Computed properties of Be2HgZn2Te5 (I-4m2)

This crystal was built from Mg2HgZn2Se5 (I-4m2; itself a constructed crystal) by replacing Se by Te, then replacing Mg by Be.

How was it computed?
PBEsol: plane-wave DFT (VASP), gave the structure
G0W0@r2SCAN: many-body GW (VASP), at the PBEsol geometry
PET-MAD-S 1.6+D3(BJ): machine-learned potential, relaxed for itself

Computing times, on virtual CPUs of a shared Intel Xeon server
Method | k-points | One run
PBEsol (VASP) | 6×6×6 | 3.2 min on 1 CPU
r2SCAN (VASP) | 6×6×6 | 2.8 min on 6 CPUs
TASK (VASP) | 6×6×6 | 4.8 min on 2 CPUs
HSE06 (VASP) | 3×3×3 | 3.6 min on 6 CPUs
r2SCAN0 (VASP) | 3×3×3 | 4.2 min on 6 CPUs
G0W0@r2SCAN (VASP) | 3×3×3 | 14 min on 16 CPUs
evGW0@r2SCAN (VASP) | 2×2×2 | 12 min on 16 CPUs
PET-MAD-S 1.6+D3(BJ) | n/a | under 1 s on 1 CPU
One run is the wall time to compute the 10-atom cell from scratch, at fixed geometry with those k-points, plus any analysis of its bands, orbitals and charges, which differs between methods.

The G0W0@r2SCAN gap is rough, as its basis and k-mesh aren't fully converged. Spin-orbit coupling is left out of the properties listed below, though the crystal holds Hg and Te.

Where are the atoms?
Tetragonal, I-4m2 (No. 119), with a = 4.200 Å, c = 30.313 Å
Be 4e (0, 0, 0.2060)
Zn 4e (0, 0, 0.3892)
Te 2c (0, 1/2, 1/4), 4f (0, 1/2, 0.0602), 4f (1/2, 0, 0.1626)
Hg 2a (0, 0, 0)

What does the calculation predict?
Band gap (eV): PBEsol gives 1.09, G0W0@r2SCAN gives 2.21
Formation energy (eV/atom): PBEsol gives −0.291, PET-MAD-S 1.6+D3(BJ) gives −0.415
Volume per atom (Å³): PBEsol gives 26.74, PET-MAD-S 1.6+D3(BJ) gives 26.85
Bulk modulus (GPa): PBEsol gives 52, PET-MAD-S 1.6+D3(BJ) gives 51

In PBEsol the gap is direct; the valence edge is mainly Te p. The self-consistent evGW0@r2SCAN in the program VASP gives a band gap of 2.24 eV. r2SCAN0 typically makes a semiconductor's gap 0.7 eV too wide. The hybrid r2SCAN0 in the program VASP disagrees on the band gap, giving 2.95 eV.

What is known of its stability?
At 0 K, PBEsol finds a vibration that is very soft or unstable, though PBEsol in the program Quantum ESPRESSO finds no imaginary vibration at the zone centre.